Relaxed structures: P6322 BaAl2O4(0001) on P63/mmc BaAgP(0001)

3 cells of BaAl2O4(0001) on 4 of BaAgP(0001), with [01-10] along [1-210]; the film is strained by −0.1% and −0.1% in the plane and +0.1% along its normal. The learned potential PET-MAD placed the film on the substrate, for up to three pairs of terminations. DFT then relaxed up to 6 Å on each side of the interface, with the rest of the substrate held and the rest of the film rigid, and the same atoms of each slab alone.

The interface (20 Ag, 30 Al, 35 Ba, 60 O and 20 P atoms), relaxed in r2SCAN+rVV10:
165
Lattice="4.4837 7.7661 0 -8.9675 0 0 0 0 57.6" pbc="T T F"
Ba -4.486 0.079 7.094
Ba -0.002 0.079 7.094
Ag -4.486 5.013 8.738
Ag -0.002 5.013 8.738
P -2.243 6.474 8.788
P 2.241 6.474 8.788
Ag -6.725 1.42 8.996
Ag -2.241 1.42 8.996
P -4.484 2.541 9.137
P -0.001 2.541 9.137
Ba -2.244 3.928 11.129
Ba 2.24 3.928 11.129
Ba -4.487 7.725 11.157
Ba -0.003 7.725 11.157
P -6.726 1.294 13.362
P -2.242 1.294 13.362
Ag -4.484 2.589 13.362
Ag 0 2.589 13.362
P -4.484 5.177 13.362
P 0 5.177 13.362
Ag -2.242 6.472 13.362
Ag 2.242 6.472 13.362
Ba -4.484 0 15.578
Ba 0 0 15.578
Ba -2.242 3.883 15.578
Ba 2.242 3.883 15.578
Ag -6.726 1.294 17.794
Ag -2.242 1.294 17.794
P -4.484 2.589 17.794
P 0 2.589 17.794
Ag -4.484 5.177 17.794
Ag 0 5.177 17.794
P -2.242 6.472 17.794
P 2.242 6.472 17.794
Ba -4.484 0 20.011
Ba 0 0 20.011
Ba -2.242 3.883 20.011
Ba 2.242 3.883 20.011
P -6.726 1.294 22.227
P -2.242 1.294 22.227
Ag -4.484 2.589 22.227
Ag 0 2.589 22.227
P -4.484 5.177 22.227
P 0 5.177 22.227
Ag -2.242 6.472 22.227
Ag 2.242 6.472 22.227
Ba 0.043 7.763 24.235
Ba 2.204 3.869 24.309
Ba -2.205 3.789 24.527
Ba -0.138 0.275 24.848
P -2.264 6.498 25.921
P -4.607 2.545 26.222
Ag -4.732 5.087 26.443
Ag 0.025 5.464 26.873
Ag -5.662 0.525 27.139
Ag -2.801 1.081 27.296
P -0.906 2.86 27.356
P 2.351 6.36 27.473
Ba -6.998 3.134 28.383
Ba -2.754 5.376 28.687
Al -1.076 2.886 29.816
Al 3.194 5.867 29.824
Al -5.503 0.432 29.913
O -5.283 4.154 30.035
O -7.051 1.152 30.251
O -0.994 6.52 30.289
O -4.269 6.599 30.337
O 0.295 3.888 30.362
O -4.252 1.413 30.507
O -2.496 3.673 30.538
O -1.024 1.349 30.567
Al -8.555 0.467 30.866
Al -4.125 3.111 30.855
Al 0.315 5.542 30.93
O 1.895 6.249 30.872
Ba -2.629 0.515 32.543
O -8.475 0.453 32.618
O -4.328 3.205 32.596
O 0.057 5.515 32.647
Ba 1.765 3.079 32.69
Ba -2.701 5.631 32.727
Al -4.217 3.065 34.346
Al -8.681 0.469 34.355
Al 0.261 5.653 34.365
O -5.622 2.151 34.849
O 0.189 2.151 34.85
O -2.716 2.295 34.846
O -4.295 4.739 34.85
O -1.139 4.739 34.849
O 1.767 4.884 34.846
O 0.189 7.328 34.85
O 3.345 7.328 34.849
O -2.716 7.473 34.846
Al -5.706 0.473 35.328
Al -1.223 3.062 35.328
Al 3.261 5.651 35.328
O -5.708 0.474 37.069
Ba -2.717 0.473 37.068
O -1.224 3.063 37.069
Ba 1.767 3.062 37.068
Ba -2.717 5.651 37.068
O 3.26 5.651 37.069
Al -5.707 0.475 38.809
Al -1.223 3.064 38.809
Al 3.26 5.652 38.809
O -7.202 1.242 39.29
O -4.296 1.386 39.288
O -1.14 1.386 39.289
O -2.718 3.831 39.29
O -5.624 3.974 39.289
O 0.188 3.975 39.288
O 1.766 6.42 39.29
O -4.296 6.563 39.288
O -1.14 6.563 39.289
Al 0.271 0.475 39.768
Al -4.213 3.063 39.768
Al 0.271 5.652 39.768
Ba -2.717 0.474 41.508
O 0.27 0.475 41.508
O -4.214 3.063 41.508
Ba 1.766 3.063 41.508
Ba -2.717 5.652 41.508
O 0.27 5.652 41.508
Al 0.272 0.473 43.248
Al -4.212 3.062 43.248
Al 0.272 5.651 43.248
O -5.622 2.151 43.729
O 0.189 2.151 43.73
O -2.716 2.295 43.726
O -4.295 4.739 43.73
O -1.139 4.739 43.729
O 1.767 4.884 43.726
O 0.189 7.328 43.73
O 3.345 7.328 43.729
O -2.716 7.473 43.726
Al -5.706 0.473 44.209
Al -1.223 3.062 44.209
Al 3.261 5.651 44.209
O -5.711 0.471 45.949
Ba -2.716 0.474 45.949
O -1.227 3.06 45.949
Ba 1.768 3.062 45.949
O 3.257 5.649 45.949
Ba -2.716 5.651 45.949
Al -5.707 0.477 47.691
Al -1.223 3.066 47.691
Al 3.261 5.654 47.691
O -7.207 1.248 48.171
O -4.29 1.393 48.163
O -1.141 1.382 48.173
O -2.723 3.837 48.171
O -5.624 3.971 48.173
O 0.194 3.981 48.163
O 1.761 6.426 48.171
O -4.29 6.57 48.163
O -1.141 6.56 48.173
Al 0.272 0.477 48.75
Al -4.212 3.065 48.75
Al 0.272 5.654 48.75
Ba -2.721 0.477 50.222
Ba 1.763 3.065 50.222
Ba -2.721 5.654 50.222
O -8.694 0.469 50.48
O -4.211 3.058 50.48
O 0.273 5.646 50.48

The strained slab of P6322 BaAl2O4(0001) alone (30 Al, 15 Ba and 60 O atoms), relaxed in r2SCAN+rVV10:
105
Lattice="4.4837 7.7661 0 -8.9675 0 0 0 0 33.6" pbc="T T F"
Al -5.693 0.46 6.695
Al -1.209 3.048 6.69
Al -5.693 5.638 6.693
O -7.178 1.21 6.923
O -4.296 1.372 6.907
O -1.118 1.379 6.856
O -2.695 3.798 6.92
O -5.602 3.969 6.859
O 0.187 3.961 6.904
O 1.788 6.388 6.921
O -4.297 6.549 6.908
O -1.118 6.557 6.862
Al -8.691 0.464 7.324
Al -4.207 3.053 7.324
Al 0.277 5.641 7.324
Ba -2.712 0.469 9.076
O 0.243 0.484 9.075
Ba -7.198 3.059 9.077
O -4.236 3.072 9.075
Ba -2.713 5.645 9.076
O 0.248 5.656 9.075
Al 0.262 0.477 10.815
Al -4.222 3.065 10.815
Al 0.262 5.654 10.815
O -5.632 2.154 11.298
O 0.179 2.154 11.299
O -2.726 2.299 11.295
O -4.305 4.743 11.299
O -1.148 4.743 11.298
O 1.758 4.888 11.295
O 0.179 7.331 11.299
O 3.335 7.331 11.298
O -2.726 7.476 11.295
Al -5.716 0.476 11.778
Al -1.232 3.065 11.778
Al 3.251 5.654 11.778
O -5.718 0.477 13.518
Ba -2.727 0.477 13.517
O -1.234 3.066 13.518
Ba 1.757 3.066 13.517
Ba -2.727 5.654 13.517
O 3.25 5.655 13.518
Al -5.717 0.478 15.258
Al -1.233 3.067 15.258
Al 3.251 5.656 15.258
O -7.211 1.246 15.739
O -4.305 1.389 15.737
O -1.15 1.389 15.738
O -2.728 3.834 15.739
O -5.634 3.978 15.738
O 0.178 3.978 15.737
O 1.756 6.423 15.739
O -4.306 6.567 15.737
O -1.15 6.566 15.738
Al 0.262 0.478 16.218
Al -4.222 3.067 16.218
Al 0.261 5.656 16.218
Ba -2.727 0.478 17.957
O 0.26 0.478 17.958
O -4.224 3.067 17.958
Ba 1.757 3.066 17.957
Ba -2.727 5.655 17.957
O 0.26 5.656 17.958
Al 0.262 0.477 19.697
Al -4.222 3.065 19.697
Al 0.262 5.654 19.697
O -5.632 2.154 20.178
O 0.179 2.154 20.179
O -2.726 2.299 20.175
O -4.305 4.743 20.179
O -1.148 4.743 20.178
O 1.758 4.888 20.175
O 0.179 7.331 20.179
O 3.335 7.331 20.178
O -2.726 7.476 20.175
Al -5.716 0.476 20.658
Al -1.232 3.065 20.658
Al 3.251 5.654 20.658
O -5.721 0.475 22.399
Ba -2.726 0.477 22.398
O -1.237 3.063 22.399
Ba 1.758 3.066 22.398
Ba -2.726 5.655 22.398
O 3.247 5.652 22.399
Al -5.717 0.48 24.14
Al -1.233 3.069 24.14
Al 3.251 5.658 24.14
O -7.216 1.252 24.62
O -4.299 1.396 24.613
O -1.15 1.386 24.623
O -2.733 3.84 24.62
O -5.634 3.974 24.623
O 0.184 3.985 24.613
O 1.751 6.429 24.62
O -4.299 6.574 24.613
O -1.15 6.563 24.623
Al 0.262 0.48 25.199
Al -4.221 3.069 25.199
Al 0.262 5.657 25.199
Ba -2.731 0.48 26.671
Ba 1.753 3.069 26.671
Ba -2.731 5.657 26.671
O 0.263 0.472 26.93
O -4.22 3.061 26.93
O 0.263 5.65 26.93

The interface (20 Ag, 30 Al, 35 Ba, 60 O and 20 P atoms), relaxed in r2SCAN+rVV10:
165
Lattice="4.4837 7.7661 0 -8.9675 0 0 0 0 57.6" pbc="T T F"
Ba -4.486 0.079 6.873
Ba -0.002 0.079 6.873
Ag -4.486 5.013 8.516
Ag -0.002 5.013 8.516
P -2.243 6.474 8.566
P 2.241 6.474 8.566
Ag -6.725 1.42 8.774
Ag -2.241 1.42 8.774
P -4.484 2.541 8.915
P -0.001 2.541 8.915
Ba -2.244 3.928 10.907
Ba 2.24 3.928 10.907
Ba -4.487 7.725 10.935
Ba -0.003 7.725 10.935
P -6.726 1.294 13.14
P -2.242 1.294 13.14
Ag -4.484 2.589 13.14
Ag 0 2.589 13.14
P -4.484 5.177 13.14
P 0 5.177 13.14
Ag -2.242 6.472 13.14
Ag 2.242 6.472 13.14
Ba -4.484 0 15.356
Ba 0 0 15.356
Ba -2.242 3.883 15.356
Ba 2.242 3.883 15.356
Ag -6.726 1.294 17.573
Ag -2.242 1.294 17.573
P -4.484 2.589 17.573
P 0 2.589 17.573
Ag -4.484 5.177 17.573
Ag 0 5.177 17.573
P -2.242 6.472 17.573
P 2.242 6.472 17.573
Ba -4.484 0 19.789
Ba 0 0 19.789
Ba -2.242 3.883 19.789
Ba 2.242 3.883 19.789
P -6.726 1.294 22.005
P -2.242 1.294 22.005
Ag -4.484 2.589 22.005
Ag 0 2.589 22.005
P -4.484 5.177 22.005
P 0 5.177 22.005
Ag -2.242 6.472 22.005
Ag 2.242 6.472 22.005
Ba -4.504 0.054 24.241
Ba -6.726 3.831 24.218
Ba -2.251 3.841 24.209
Ba 0.008 0.065 24.256
P 2.229 6.433 26.192
P -2.246 6.452 26.252
Ag -4.479 5.334 26.368
Ag -0.028 5.327 26.369
Ag -2.266 1.112 26.637
P -4.515 2.536 26.566
Ag -6.721 1.15 26.693
P 0.014 2.514 26.772
Ba -2.294 3.891 28.216
Ba 2.22 4.136 28.265
O 1.787 5.428 30.426
Ba 0.049 7.659 30.426
O -2.748 3.038 30.516
O -2.834 7.7 30.64
Ba 0.065 2.145 30.727
Ba -4.313 5.4 30.839
Al 1.62 5.166 32.139
Al -2.841 2.636 32.203
O -2.667 0.882 32.423
Al -2.769 7.708 32.373
O 1.732 3.436 32.531
O 0.09 5.882 32.63
O -4.329 3.327 32.827
O 0.183 0.65 32.904
O -5.866 0.872 32.887
O -1.427 3.393 32.939
O -2.78 6.021 32.88
O 2.987 6.025 32.895
Al -5.861 2.592 33.236
Al -1.337 5.108 33.271
Al 3.077 7.748 33.251
O -1.542 0.114 34.984
Ba 0.108 2.602 35.037
O -5.961 2.704 34.981
Ba -4.389 5.162 35.009
O -1.275 5.235 35.004
Ba 0.106 7.749 35.005
Al -1.404 0.042 36.731
Al -5.888 2.631 36.731
Al -1.404 5.22 36.731
O -7.298 1.72 37.212
O -1.487 1.72 37.213
O -4.392 1.865 37.209
O -5.971 4.309 37.213
O -2.815 4.309 37.212
O 0.091 4.453 37.209
O -1.487 6.897 37.213
O 1.669 6.897 37.212
O -4.392 7.042 37.209
Al -7.382 0.042 37.692
Al -2.898 2.631 37.692
Al 1.585 5.22 37.692
O -7.384 0.043 39.432
Ba -4.393 0.043 39.432
O -2.9 2.632 39.432
Ba 0.091 2.631 39.432
Ba -4.393 5.22 39.432
O 1.584 5.221 39.432
Al -7.383 0.044 41.172
Al -2.899 2.633 41.172
Al 1.584 5.222 41.172
O 0.09 0.811 41.653
O -5.972 0.955 41.651
O -2.816 0.955 41.652
O -4.394 3.4 41.653
O -1.488 3.544 41.651
O 1.667 3.544 41.652
O 0.09 5.989 41.653
O -2.816 6.132 41.652
O 2.996 6.133 41.651
Al -1.405 0.044 42.132
Al -5.889 2.633 42.132
Al -1.405 5.221 42.132
Ba -4.393 0.044 43.872
O -1.406 0.044 43.872
O -5.89 2.633 43.872
Ba 0.09 2.632 43.872
Ba -4.393 5.221 43.872
O -1.406 5.221 43.872
Al -1.404 0.042 45.612
Al -5.888 2.631 45.612
Al -1.404 5.22 45.612
O -7.298 1.72 46.092
O -1.487 1.72 46.094
O -4.392 1.865 46.09
O -5.971 4.309 46.094
O -2.815 4.309 46.092
O 0.091 4.453 46.09
O -1.487 6.897 46.094
O 1.669 6.897 46.092
O -4.392 7.042 46.09
Al -7.382 0.042 46.572
Al -2.898 2.631 46.572
Al 1.585 5.22 46.572
O -7.386 0.041 48.311
Ba -4.394 0.042 48.326
O -2.902 2.629 48.311
Ba 0.09 2.631 48.326
Ba -4.394 5.22 48.326
O 1.582 5.218 48.311
Al -7.384 0.045 50.061
Al -2.9 2.634 50.061
Al 1.583 5.222 50.061
O 0.083 0.798 50.491
O -5.985 0.971 50.49
O -2.801 0.959 50.497
O -4.401 3.386 50.491
O 1.683 3.548 50.497
O -1.501 3.56 50.49
O 0.083 5.975 50.491
O -2.801 6.137 50.497
O 2.983 6.148 50.49
Al -1.405 0.046 50.714
Al -5.889 2.635 50.714
Al -1.405 5.224 50.714

The strained slab of P6322 BaAl2O4(0001) alone (30 Al, 15 Ba and 60 O atoms), relaxed in r2SCAN+rVV10:
105
Lattice="4.4837 7.7661 0 -8.9675 0 0 0 0 33.6" pbc="T T F"
O -7.766 0.017 6.697
O -2.685 2.314 6.694
O 1.772 5.555 6.694
Ba -4.155 0.039 6.918
Ba -0.005 2.436 6.923
Ba -4.488 5.397 6.918
Al -7.405 0.039 8.401
Al -2.872 2.595 8.403
Al 1.621 5.242 8.401
O -5.962 0.951 8.845
O 1.689 3.538 8.85
O -4.379 3.386 8.862
O -1.484 3.531 8.959
O 0.116 5.971 8.961
O -2.797 6.135 8.954
O 0.118 0.823 9.084
O -2.821 0.945 9.069
O 3.025 6.105 9.073
Al -5.875 2.623 9.384
Al -1.389 5.213 9.438
Al -1.389 0.035 9.506
Ba -4.384 0.028 11.198
O -1.4 0.034 11.221
O -5.881 2.62 11.152
Ba 0.1 2.632 11.2
Ba -4.371 5.209 11.197
O -1.394 5.213 11.184
Al -1.393 0.034 12.93
Al -5.877 2.622 12.93
Al -1.393 5.211 12.93
O -7.287 1.711 13.411
O -1.476 1.711 13.412
O -4.381 1.856 13.408
O -5.96 4.3 13.412
O -2.804 4.3 13.411
O 0.102 4.444 13.408
O -1.476 6.888 13.412
O 1.68 6.888 13.411
O -4.381 7.033 13.408
Al -7.371 0.034 13.891
Al -2.887 2.622 13.891
Al 1.596 5.211 13.891
O -7.373 0.034 15.631
Ba -4.382 0.034 15.63
O -2.889 2.623 15.631
Ba 0.102 2.623 15.63
Ba -4.382 5.211 15.63
O 1.595 5.212 15.631
Al -7.372 0.035 17.371
Al -2.888 2.624 17.371
Al 1.595 5.213 17.371
O -5.961 0.946 17.85
O -1.477 3.535 17.85
O 3.007 6.124 17.85
O 0.101 0.803 17.852
O -2.805 0.946 17.851
O -4.383 3.391 17.852
O 1.679 3.535 17.851
O 0.101 5.98 17.852
O -2.805 6.123 17.851
Al -1.394 0.035 18.331
Al -5.877 2.624 18.331
Al -1.394 5.213 18.331
Ba -4.382 0.035 20.07
O -1.395 0.035 20.07
O -5.879 2.624 20.07
Ba 0.101 2.623 20.07
Ba -4.382 5.212 20.07
O -1.395 5.213 20.07
Al -1.393 0.034 21.81
Al -5.877 2.622 21.81
Al -1.393 5.211 21.81
O -7.287 1.711 22.291
O -1.476 1.711 22.292
O -4.381 1.856 22.288
O -5.96 4.3 22.292
O -2.804 4.3 22.291
O 0.102 4.444 22.288
O -1.476 6.888 22.292
O 1.68 6.888 22.291
O -4.381 7.033 22.288
Al -7.371 0.034 22.771
Al -2.887 2.622 22.771
Al 1.596 5.211 22.771
O -7.374 0.032 24.509
Ba -4.383 0.034 24.524
O -2.891 2.62 24.509
Ba 0.101 2.622 24.524
Ba -4.383 5.211 24.524
O 1.593 5.209 24.509
Al -7.373 0.036 26.26
Al -2.889 2.625 26.26
Al 1.594 5.213 26.26
O 0.094 0.789 26.689
O -5.973 0.962 26.688
O -2.79 0.95 26.696
O -4.39 3.378 26.689
O 1.694 3.539 26.696
O -1.49 3.551 26.688
O 0.094 5.966 26.689
O -2.79 6.128 26.696
O 2.994 6.139 26.688
Al -1.394 0.037 26.912
Al -5.878 2.626 26.912
Al -1.394 5.215 26.912
